Relaxed structures from a DFT study of Re on Au's site at the intrinsic stacking fault on (111) in Au (Fm-3m)

They can include metastable forms and reference structures, such as a clean host or a free molecule. Learned potentials proposed many of the starting structures, and made any amorphous part.

A guest at one site (Au131Re, net moment 2.7 μB), relaxed in r2SCAN:
132
Lattice="8.7494 -5.0515 0 0 10.1029 0 0 0 26.2413" pbc="T T T"
Au 5.834 -3.368 2.361
Au 1.458 -0.842 2.365
Au 4.373 -0.841 2.361
Au 7.292 -0.842 2.361
Au 0 1.684 2.365
Au 2.916 1.684 2.365
Au 5.832 1.684 2.361
Au 1.458 4.208 2.361
Au 4.374 4.209 2.361
Au 7.293 4.21 2.361
Au 0 6.736 2.361
Au 2.916 6.736 2.361
Au 7.291 -4.209 4.746
Au 2.916 -1.684 4.746
Au 5.835 -1.685 4.743
Au 1.458 0.842 4.747
Au 4.375 0.842 4.746
Au 7.291 0.842 4.74
Au 0 3.368 4.746
Au 2.917 3.368 4.746
Au 5.831 3.366 4.743
Au 1.458 5.896 4.743
Au 4.375 5.893 4.74
Au 0 8.419 4.746
Au 4.378 -2.528 7.12
Au 7.3 -2.531 7.139
Au 2.918 -0.001 7.128
Au 5.837 -0.001 7.12
Au 1.458 2.528 7.128
Au 4.366 2.52 7.139
Au 7.288 2.523 7.12
Au -0.001 5.055 7.12
Au 2.917 5.055 7.12
Au 5.829 5.05 7.12
Au 8.747 5.05 7.128
Au 1.458 7.588 7.139
Au 4.402 -0.858 9.49
Au 1.458 -0.816 9.532
Au 7.305 -0.845 9.511
Au 0.022 1.671 9.532
Au 2.894 1.671 9.532
Au 5.823 1.673 9.511
Au 8.745 1.698 9.511
Au 1.458 4.241 9.49
Au 4.361 4.206 9.511
Au 7.264 4.194 9.49
Au 2.921 6.749 9.511
Au 5.843 6.725 9.511
Au 7.334 -4.218 11.897
Au 5.841 -1.688 11.896
Au 2.903 -1.642 11.897
Re 1.458 0.842 11.893
Au 4.332 0.833 11.897
Au 7.291 0.842 11.898
Au 0.029 3.335 11.897
Au 2.888 3.335 11.897
Au 5.825 3.363 11.896
Au 1.458 5.902 11.896
Au 4.375 5.893 11.898
Au 0.014 8.46 11.897
Au 4.407 -0.861 14.315
Au 1.458 -0.809 14.272
Au 7.307 -0.848 14.297
Au 0.029 1.667 14.272
Au 2.888 1.667 14.272
Au 5.82 1.673 14.297
Au 8.747 1.701 14.297
Au 1.458 4.247 14.315
Au 4.359 4.203 14.297
Au 7.259 4.191 14.315
Au 5.846 6.725 14.297
Au 2.919 6.752 14.297
Au 7.294 -4.204 16.687
Au 5.832 -1.683 16.696
Au 8.746 -1.689 16.687
Au 1.458 0.842 16.698
Au 4.372 0.847 16.687
Au 7.291 0.842 16.687
Au 2.92 3.363 16.687
Au 5.834 3.368 16.696
Au 1.458 5.892 16.696
Au 4.375 5.893 16.687
Au 0.006 8.419 16.687
Au 2.91 8.419 16.687
Au 4.377 -2.527 19.073
Au 7.292 -2.526 19.075
Au 2.919 -0.001 19.071
Au 5.835 -0.001 19.073
Au 1.458 2.528 19.071
Au 4.374 2.525 19.075
Au 7.289 2.524 19.073
Au 0 5.054 19.073
Au 2.917 5.054 19.073
Au 5.831 5.05 19.073
Au 8.747 5.05 19.071
Au 1.458 7.578 19.075
Au 1.458 -0.843 21.453
Au 4.373 -0.841 21.453
Au 7.293 -0.841 21.456
Au -0.001 1.684 21.453
Au 2.917 1.684 21.453
Au 5.832 1.682 21.456
Au 8.748 1.686 21.456
Au 1.458 4.208 21.453
Au 4.372 4.21 21.456
Au 7.292 4.21 21.453
Au 2.918 6.737 21.456
Au 5.834 6.733 21.456
Au 7.292 -4.211 23.839
Au 2.917 -1.682 23.839
Au 5.834 -1.684 23.835
Au 1.458 0.842 23.833
Au 4.373 0.841 23.839
Au 7.291 0.842 23.839
Au 0.002 3.367 23.839
Au 2.915 3.367 23.839
Au 5.832 3.367 23.835
Au 1.458 5.894 23.835
Au 4.375 5.893 23.839
Au 0 8.421 23.839
Au 4.376 -2.525 26.22
Au 7.292 -2.526 26.219
Au 0.002 0.001 26.221
Au 2.915 0.001 26.221
Au 5.833 -0.001 26.22
Au 1.458 2.524 26.221
Au 4.374 2.525 26.219
Au 7.29 2.526 26.22
Au 0.001 5.052 26.22
Au 2.916 5.052 26.22
Au 5.833 5.05 26.22
Au 1.458 7.578 26.219

A guest at one site (Au131Re, net moment 2.5 μB), relaxed in r2SCAN:
132
Lattice="8.7494 -5.0515 0 0 10.1029 0 0 0 26.2413" pbc="T T T"
Au 5.833 -3.368 2.355
Au 1.459 -0.841 2.367
Au 4.374 -0.841 2.367
Au 7.294 -0.843 2.361
Au 0.001 1.684 2.367
Au 2.916 1.684 2.371
Au 5.831 1.684 2.367
Au 1.459 4.208 2.367
Au 4.374 4.208 2.367
Au 7.288 4.208 2.361
Au 0 6.735 2.355
Au 2.916 6.738 2.361
Au 5.837 -1.688 4.737
Au 7.297 0.84 4.737
Au 8.745 3.363 4.737
Au 1.457 5.899 4.737
Au 4.376 5.899 4.737
Au 7.285 5.892 4.737
Au 2.916 -1.672 4.76
Au 1.457 0.841 4.755
Au 4.376 0.841 4.755
Au 0.01 3.362 4.76
Au 2.916 3.369 4.755
Au 5.823 3.362 4.76
Au 4.381 -2.51 7.13
Au 7.301 -2.539 7.13
Au 5.865 -0.018 7.106
Au 7.281 2.512 7.13
Au 0.017 5.049 7.13
Au 5.816 5.049 7.13
Au 8.717 5.033 7.106
Au 2.916 5.088 7.106
Au 1.452 7.593 7.13
Au 2.916 0.024 7.159
Au 1.479 2.514 7.159
Au 4.354 2.514 7.159
Au 5.833 -3.368 9.506
Au 1.477 -0.808 9.505
Au 4.356 -0.808 9.505
Au 7.292 -0.842 9.504
Au 0.038 1.683 9.505
Re 2.916 1.684 9.499
Au 5.795 1.683 9.505
Au 1.478 4.177 9.505
Au 4.355 4.177 9.505
Au 7.291 4.209 9.504
Au 0 6.735 9.506
Au 2.916 6.736 9.504
Au 7.305 -4.196 11.89
Au 5.814 -1.678 11.89
Au 8.713 -1.663 11.914
Au 1.486 0.858 11.859
Au 4.347 0.858 11.859
Au 7.277 0.855 11.89
Au 2.916 3.336 11.859
Au 5.869 3.389 11.914
Au 1.454 5.874 11.89
Au 4.379 5.874 11.89
Au 0.019 8.425 11.89
Au 2.916 8.377 11.914
Au 5.833 -3.368 14.298
Au 1.456 -0.836 14.293
Au 4.377 -0.836 14.293
Au 7.289 -0.841 14.304
Au 0.004 1.679 14.293
Au 2.916 1.684 14.297
Au 5.829 1.679 14.293
Au 1.464 4.209 14.293
Au 4.369 4.209 14.293
Au 7.293 4.211 14.304
Au 0 6.735 14.298
Au 2.916 6.733 14.304
Au 7.289 -4.209 16.695
Au 5.834 -1.685 16.695
Au 8.748 -1.683 16.686
Au 1.458 0.842 16.688
Au 4.375 0.842 16.688
Au 7.293 0.842 16.695
Au 2.916 3.368 16.688
Au 5.834 3.368 16.686
Au 1.457 5.895 16.695
Au 4.376 5.895 16.695
Au -0.001 8.418 16.695
Au 2.916 8.418 16.686
Au 4.375 -2.523 19.076
Au 7.293 -2.527 19.076
Au 0.001 0.001 19.071
Au 2.916 -0.001 19.068
Au 5.832 0.001 19.071
Au 1.457 2.526 19.068
Au 4.376 2.526 19.068
Au 7.289 2.524 19.076
Au 0.002 5.051 19.076
Au 2.916 5.05 19.071
Au 5.831 5.051 19.076
Au 1.458 7.58 19.076
Au 2.916 1.684 21.449
Au 5.833 -3.368 21.458
Au 1.459 -0.839 21.457
Au 4.374 -0.839 21.457
Au 7.291 -0.842 21.453
Au 0.002 1.683 21.457
Au 5.831 1.683 21.457
Au 1.46 4.208 21.457
Au 4.373 4.208 21.457
Au 7.292 4.21 21.453
Au 0 6.735 21.458
Au 2.916 6.735 21.453
Au 2.916 -1.683 23.837
Au 5.834 -1.683 23.838
Au 1.461 0.844 23.84
Au 4.372 0.844 23.84
Au 7.291 0.841 23.838
Au 0.001 3.367 23.837
Au 2.916 3.364 23.84
Au 5.832 3.367 23.837
Au 8.748 3.369 23.838
Au 1.46 5.894 23.838
Au 4.373 5.894 23.838
Au 7.291 5.892 23.838
Au 4.374 -2.524 26.22
Au 7.293 -2.526 26.22
Au 0.001 0.001 26.221
Au 2.916 0 26.226
Au 5.832 0.001 26.221
Au 1.459 2.526 26.226
Au 4.374 2.526 26.226
Au 7.29 2.525 26.22
Au 2.916 5.05 26.221
Au 0.001 5.05 26.22
Au 5.832 5.05 26.22
Au 1.459 7.579 26.22

A guest at one site (Au131Re, net moment 2.4 μB), relaxed in r2SCAN:
132
Lattice="8.7494 -5.0515 0 0 10.1029 0 0 0 26.2413" pbc="T T T"
Au 5.844 -3.374 2.379
Au 1.459 -0.842 2.375
Au 4.381 -0.844 2.355
Au 7.29 -0.836 2.355
Au 0 1.685 2.375
Au 2.906 1.678 2.379
Au 5.828 1.68 2.355
Au 1.46 4.216 2.355
Au 4.369 4.208 2.355
Au 7.29 4.209 2.375
Au 0 6.748 2.379
Au 2.921 6.731 2.355
Au 2.949 -1.703 4.724
Au 5.85 -1.686 4.749
Au 4.364 0.828 4.749
Au 7.285 0.858 4.749
Au 5.8 3.349 4.724
Au 0 3.405 4.724
Au 2.9 3.365 4.749
Au 1.465 5.909 4.749
Au 4.385 5.88 4.749
Au 7.312 -4.222 4.781
Au 1.437 0.83 4.781
Au 0 8.444 4.781
Au 7.31 -2.558 7.124
Au 4.375 -2.526 7.123
Re 0 0 7.124
Au 2.879 0 7.124
Au 5.833 0 7.123
Au 1.439 2.493 7.124
Au 4.375 2.526 7.123
Au 7.31 2.558 7.124
Au 0 5.052 7.123
Au 2.916 5.051 7.123
Au 5.871 5.051 7.124
Au 1.439 7.61 7.124
Au 5.801 -3.349 9.524
Au 7.285 -0.857 9.498
Au 1.437 -0.83 9.467
Au 4.364 -0.829 9.498
Au 0 1.659 9.467
Au 2.948 1.702 9.524
Au 5.85 1.686 9.498
Au 1.465 4.194 9.498
Au 4.385 4.223 9.498
Au 7.313 4.222 9.467
Au 0 6.698 9.524
Au 2.9 6.737 9.498
Au 7.291 -4.209 11.884
Au 2.904 -1.677 11.875
Au 5.827 -1.68 11.902
Au 1.459 0.842 11.884
Au 4.381 0.846 11.902
Au 7.291 0.835 11.902
Au 0 3.353 11.875
Au 2.923 3.371 11.902
Au 5.845 3.375 11.875
Au 1.458 5.886 11.902
Au 4.369 5.897 11.902
Au 0 8.418 11.884
Au 5.833 -3.368 14.303
Au 1.458 -0.841 14.293
Au 4.375 -0.845 14.299
Au 7.294 -0.841 14.299
Au 0 1.683 14.293
Au 2.916 1.684 14.303
Au 5.831 1.685 14.299
Au 1.456 4.211 14.299
Au 4.375 4.207 14.299
Au 7.292 4.21 14.293
Au 0 6.735 14.303
Au 2.919 6.737 14.299
Au 7.291 -4.209 16.689
Au 2.915 -1.683 16.688
Au 5.835 -1.683 16.695
Au 1.459 0.842 16.689
Au 4.374 0.84 16.695
Au 7.29 0.844 16.695
Au 0 3.366 16.688
Au 2.914 3.368 16.695
Au 5.834 3.368 16.688
Au 1.46 5.895 16.695
Au 4.376 5.891 16.695
Au 0 8.419 16.689
Au 4.375 -2.526 19.072
Au 7.294 -2.527 19.076
Au 0 0 19.068
Au 2.914 -0.002 19.076
Au 5.833 0 19.077
Au 1.456 2.525 19.076
Au 4.375 2.526 19.072
Au 7.291 2.528 19.076
Au 5.835 5.05 19.076
Au 0 5.051 19.072
Au 2.916 5.051 19.077
Au 1.459 7.58 19.076
Au 5.834 -3.368 21.455
Au 1.455 -0.84 21.459
Au 4.374 -0.843 21.457
Au 7.293 -0.841 21.457
Au 0 1.68 21.459
Au 2.915 1.683 21.455
Au 5.832 1.685 21.457
Au 1.457 4.21 21.457
Au 4.375 4.208 21.457
Au 7.294 4.211 21.459
Au 0 6.737 21.455
Au 2.918 6.736 21.457
Au 7.292 -4.21 23.845
Au 2.915 -1.683 23.839
Au 5.835 -1.685 23.838
Au 1.458 0.842 23.845
Au 4.373 0.841 23.838
Au 7.291 0.844 23.838
Au 0 3.366 23.839
Au 2.915 3.366 23.838
Au 5.834 3.368 23.839
Au 1.458 5.895 23.838
Au 4.377 5.893 23.838
Au 0 8.42 23.845
Au 4.378 -2.528 26.22
Au 7.292 -2.527 26.227
Au 0 0 26.232
Au 2.915 0 26.227
Au 5.833 0 26.214
Au 1.457 2.524 26.227
Au 4.372 2.524 26.22
Au 7.292 2.527 26.227
Au 0 5.055 26.22
Au 2.916 5.051 26.214
Au 5.835 5.051 26.227
Au 1.458 7.579 26.227

A guest at one site (Au131Re, net moment 2.4 μB), relaxed in r2SCAN:
132
Lattice="8.7494 -5.0515 0 0 10.1029 0 0 0 26.2413" pbc="T T T"
Au 2.916 0.025 0.017
Au 1.48 2.513 0.017
Au 4.353 2.513 0.017
Au 5.833 -3.368 2.36
Au 1.477 -0.809 2.36
Au 4.356 -0.809 2.36
Au 7.291 -0.842 2.361
Au 0.038 1.684 2.36
Re 2.916 1.684 2.361
Au 5.795 1.684 2.36
Au 1.477 4.177 2.36
Au 4.356 4.177 2.36
Au 7.291 4.21 2.361
Au 0 6.735 2.36
Au 2.916 6.735 2.361
Au 7.302 -4.196 4.735
Au 5.816 -1.682 4.735
Au 1.479 0.854 4.704
Au 4.353 0.854 4.704
Au 7.281 0.855 4.735
Au 2.916 3.343 4.704
Au 1.452 5.878 4.735
Au 4.381 5.878 4.735
Au 0.017 8.421 4.735
Au 8.717 -1.665 4.761
Au 5.865 3.386 4.761
Au 2.916 8.382 4.761
Au 7.285 -2.524 7.129
Au 0.011 0.006 7.104
Au 2.916 -0.001 7.109
Au 5.822 0.006 7.104
Au 8.745 0.004 7.129
Au 1.457 2.526 7.109
Au 4.375 2.526 7.109
Au 7.297 2.527 7.129
Au 2.916 5.039 7.104
Au 5.837 5.056 7.129
Au 1.457 7.571 7.129
Au 4.376 7.571 7.129
Au 5.833 -3.368 9.51
Au 1.459 -0.84 9.498
Au 4.374 -0.84 9.498
Au 7.288 -0.84 9.503
Au 0.002 1.684 9.498
Au 2.916 1.684 9.493
Au 5.831 1.684 9.498
Au 1.459 4.208 9.498
Au 4.374 4.208 9.498
Au 7.294 4.211 9.503
Au 0 6.735 9.51
Au 2.916 6.732 9.503
Au 7.292 -4.21 11.896
Au 2.916 -1.682 11.894
Au 5.833 -1.683 11.896
Au 1.459 0.842 11.891
Au 4.374 0.842 11.891
Au 7.29 0.841 11.896
Au 0.002 3.367 11.894
Au 2.916 3.367 11.891
Au 5.831 3.367 11.894
Au 1.459 5.893 11.896
Au 4.374 5.893 11.896
Au 0 8.42 11.896
Au 5.833 -3.368 14.304
Au 1.458 -0.84 14.302
Au 4.375 -0.84 14.302
Au 7.291 -0.842 14.299
Au 0.002 1.683 14.302
Au 2.916 1.684 14.297
Au 5.831 1.683 14.302
Au 1.46 4.208 14.302
Au 4.373 4.208 14.302
Au 7.291 4.21 14.299
Au 0 6.735 14.304
Au 2.916 6.735 14.299
Au 2.916 -1.682 16.693
Au 5.834 -1.683 16.694
Au 1.461 0.844 16.697
Au 4.372 0.844 16.697
Au 7.291 0.84 16.694
Au 0.001 3.367 16.693
Au 2.916 3.364 16.697
Au 5.831 3.367 16.693
Au 8.748 3.369 16.694
Au 1.46 5.894 16.694
Au 4.373 5.894 16.694
Au 7.291 5.892 16.694
Au 4.374 -2.524 19.075
Au 7.293 -2.527 19.075
Au 0.001 0.001 19.076
Au 2.916 0.001 19.082
Au 5.832 0.001 19.076
Au 1.459 2.525 19.082
Au 4.374 2.525 19.082
Au 7.289 2.525 19.075
Au 0.002 5.05 19.075
Au 2.916 5.05 19.076
Au 5.831 5.05 19.075
Au 1.458 7.579 19.075
Au 5.833 -3.368 21.451
Au 1.459 -0.84 21.463
Au 4.374 -0.84 21.463
Au 7.294 -0.844 21.456
Au 0.002 1.684 21.463
Au 2.916 1.684 21.468
Au 5.831 1.684 21.463
Au 1.459 4.208 21.463
Au 4.374 4.208 21.463
Au 7.288 4.208 21.456
Au 0 6.735 21.451
Au 2.916 6.739 21.456
Au 5.838 -1.688 23.832
Au 7.297 0.84 23.832
Au 8.745 3.363 23.832
Au 1.457 5.9 23.832
Au 4.376 5.9 23.832
Au 7.285 5.892 23.832
Au 2.916 -1.671 23.857
Au 1.457 0.841 23.853
Au 4.376 0.841 23.853
Au 0.011 3.361 23.857
Au 2.916 3.369 23.853
Au 5.822 3.361 23.857
Au 4.381 -2.51 26.227
Au 7.302 -2.539 26.227
Au 5.866 -0.019 26.201
Au 7.281 2.512 26.227
Au 0.017 5.049 26.227
Au 5.816 5.049 26.227
Au 8.717 5.033 26.201
Au 2.916 5.089 26.201
Au 1.452 7.593 26.227

A guest at one site (Au131Re, net moment 2.3 μB), relaxed in r2SCAN:
132
Lattice="8.7494 -5.0515 0 0 10.1029 0 0 0 26.2413" pbc="T T T"
Au 1.437 -0.83 2.322
Au 0 1.659 2.322
Au 7.312 4.222 2.322
Au 5.8 -3.349 2.379
Au 7.285 -0.858 2.354
Au 4.364 -0.828 2.354
Au 2.949 1.703 2.379
Au 5.85 1.686 2.354
Au 1.465 4.194 2.354
Au 4.385 4.223 2.354
Au 0 6.697 2.379
Au 2.899 6.738 2.354
Au 7.29 -4.209 4.727
Au 2.906 -1.678 4.723
Au 5.828 -1.68 4.748
Au 1.459 0.842 4.727
Au 4.381 0.844 4.748
Au 7.29 0.836 4.748
Au 0 3.355 4.723
Au 2.921 3.372 4.748
Au 5.844 3.374 4.723
Au 1.46 5.887 4.748
Au 4.369 5.895 4.748
Au 0 8.418 4.727
Au 4.372 -2.524 7.123
Au 7.292 -2.527 7.117
Au 0 0 7.112
Au 2.915 0 7.117
Au 5.833 0 7.129
Au 1.457 2.524 7.117
Au 4.378 2.527 7.123
Au 7.292 2.527 7.117
Au 0 5.048 7.123
Au 2.916 5.051 7.129
Au 5.835 5.052 7.117
Au 1.457 7.579 7.117
Au 5.834 -3.368 9.503
Au 1.457 -0.841 9.498
Au 4.373 -0.841 9.504
Au 7.291 -0.844 9.504
Au 0 1.683 9.498
Au 2.915 1.683 9.503
Au 5.834 1.685 9.504
Au 1.458 4.208 9.504
Au 4.376 4.21 9.504
Au 7.292 4.21 9.498
Au 0 6.737 9.503
Au 2.915 6.736 9.504
Au 7.293 -4.211 11.895
Au 2.916 -1.683 11.896
Au 5.832 -1.685 11.896
Au 1.456 0.841 11.895
Au 4.374 0.843 11.896
Au 7.292 0.842 11.896
Au 0 3.367 11.896
Au 2.917 3.367 11.896
Au 5.834 3.368 11.896
Au 1.457 5.893 11.896
Au 4.375 5.894 11.896
Au 0 8.422 11.895
Au 5.834 -3.368 14.302
Au 1.456 -0.841 14.304
Au 4.374 -0.843 14.302
Au 7.292 -0.842 14.302
Au 0 1.681 14.304
Au 2.916 1.683 14.302
Au 5.832 1.685 14.302
Au 1.457 4.21 14.302
Au 4.375 4.209 14.302
Au 7.293 4.211 14.304
Au 0 6.736 14.302
Au 2.917 6.736 14.302
Au 7.292 -4.21 16.7
Au 2.915 -1.683 16.695
Au 5.834 -1.685 16.694
Au 1.457 0.841 16.7
Au 4.373 0.841 16.694
Au 7.291 0.844 16.694
Au 0 3.366 16.695
Au 2.915 3.367 16.694
Au 5.834 3.368 16.695
Au 1.458 5.895 16.694
Au 4.376 5.893 16.694
Au 0 8.42 16.7
Au 4.378 -2.527 19.075
Au 7.292 -2.527 19.082
Au 0 0 19.087
Au 2.915 0 19.082
Au 5.833 0 19.07
Au 1.457 2.524 19.082
Au 4.372 2.524 19.075
Au 7.292 2.527 19.082
Au 0 5.055 19.075
Au 2.916 5.051 19.07
Au 5.835 5.051 19.082
Au 1.457 7.579 19.082
Au 5.844 -3.374 21.475
Au 1.459 -0.842 21.471
Au 4.381 -0.844 21.451
Au 7.29 -0.836 21.451
Au 0 1.685 21.471
Au 2.906 1.678 21.475
Au 5.828 1.68 21.451
Au 1.46 4.216 21.451
Au 4.369 4.208 21.451
Au 7.29 4.209 21.471
Au 0 6.748 21.475
Au 2.921 6.731 21.451
Au 2.949 -1.703 23.819
Au 5.85 -1.686 23.845
Au 4.364 0.828 23.845
Au 7.285 0.858 23.845
Au 5.8 3.349 23.819
Au 0 3.405 23.819
Au 2.899 3.365 23.845
Au 1.465 5.909 23.845
Au 4.385 5.88 23.845
Au 7.312 -4.222 23.876
Au 1.437 0.83 23.876
Au 0 8.444 23.876
Au 7.31 -2.558 26.22
Au 4.375 -2.526 26.22
Re 0 0 26.22
Au 2.879 0 26.22
Au 5.833 0 26.22
Au 1.439 2.493 26.22
Au 4.375 2.526 26.22
Au 7.31 2.558 26.22
Au 0 5.051 26.22
Au 2.916 5.051 26.22
Au 5.871 5.051 26.22
Au 1.439 7.61 26.22
